Relaxed structures: Fm-3m HfO2(110) on P-4m2 CdZnTe2(112) [zincblende (110)]

3 cells of HfO2(110) on 1 of CdZnTe2(112), with [1-1-2] along [1-10]; the film is strained by +2.5% and +1.6% in the plane and −1.7% along its normal. The learned potential PET-MAD placed the film on the substrate, for up to three pairs of terminations. DFT then relaxed up to 6 Å on each side of the interface, with the rest of the substrate held and the rest of the film rigid, and the same atoms of each slab alone.

The strained slab of Fm-3m HfO2(110) alone (33 Hf and 66 O atoms), relaxed in r2SCAN+rVV10:
99
Lattice="6.2657 0 0 0 8.9427 0 0 0 32" pbc="T T F"
O 2.593 1.827 7.045
O 4.682 4.808 7.046
O 0.504 7.788 7.046
O 4.551 0.422 7.098
O 0.374 3.402 7.098
O 2.463 6.385 7.098
Hf 4.547 2.673 7.374
Hf 0.369 5.654 7.374
Hf 2.458 8.635 7.374
Hf 1.462 2.63 8.609
Hf 3.551 5.611 8.61
Hf 5.639 8.592 8.609
O 1.354 0.48 8.86
O 5.576 1.923 8.903
O 3.442 3.461 8.86
O 1.399 4.904 8.903
O 5.531 6.442 8.861
O 3.488 7.885 8.903
O 0.989 2.955 10.66
O 3.077 5.936 10.66
O 5.166 8.917 10.66
O 3.123 1.459 10.824
Hf 4.968 2.398 10.849
O 5.211 4.44 10.824
Hf 0.791 5.379 10.848
O 1.034 7.42 10.824
Hf 2.88 8.36 10.849
O 1.786 0.171 12.497
O 5.981 1.645 12.497
Hf 1.795 2.398 12.497
O 3.874 3.152 12.497
O 1.804 4.626 12.497
Hf 3.883 5.379 12.497
O 5.963 6.133 12.497
O 3.892 7.606 12.497
Hf 5.972 8.36 12.497
O 4.918 0.171 14.248
O 2.848 1.645 14.248
Hf 4.927 2.398 14.248
O 0.741 3.152 14.248
O 4.937 4.626 14.248
Hf 0.75 5.379 14.248
O 2.83 6.133 14.248
O 0.76 7.606 14.248
Hf 2.839 8.36 14.248
O 1.786 0.171 15.999
O 5.981 1.645 15.999
Hf 1.795 2.398 15.999
O 3.874 3.152 15.999
O 1.804 4.626 15.999
Hf 3.883 5.379 15.999
O 5.963 6.133 15.999
O 3.892 7.606 15.999
Hf 5.972 8.36 15.999
O 2.848 1.645 17.75
Hf 4.927 2.398 17.75
O 4.937 4.626 17.75
Hf 0.75 5.379 17.75
O 0.76 7.606 17.75
Hf 2.839 8.36 17.75
O 4.918 0.171 17.75
O 0.741 3.152 17.75
O 2.83 6.133 17.75
O 1.786 0.171 19.501
O 5.981 1.645 19.5
Hf 1.795 2.398 19.5
O 3.874 3.152 19.501
O 1.804 4.626 19.5
Hf 3.883 5.379 19.5
O 5.963 6.133 19.501
O 3.892 7.606 19.5
Hf 5.972 8.36 19.5
Hf 4.967 2.395 21.138
Hf 0.79 5.376 21.138
Hf 2.879 8.357 21.138
O 3.123 1.455 21.179
O 5.212 4.436 21.179
O 1.035 7.417 21.179
O 0.993 2.954 21.349
O 3.082 5.935 21.349
O 5.17 8.916 21.349
O 5.543 1.948 23.096
O 1.366 4.928 23.096
O 3.455 7.909 23.096
O 1.321 0.502 23.174
O 3.409 3.483 23.174
O 5.498 6.464 23.174
Hf 1.448 2.641 23.403
Hf 3.537 5.622 23.403
Hf 5.625 8.603 23.403
Hf 4.535 2.68 24.644
Hf 0.358 5.661 24.644
Hf 2.446 8.642 24.644
O 4.548 0.427 24.921
O 0.371 3.408 24.921
O 2.46 6.389 24.921
O 2.588 1.828 24.976
O 4.677 4.809 24.976
O 0.5 7.79 24.976
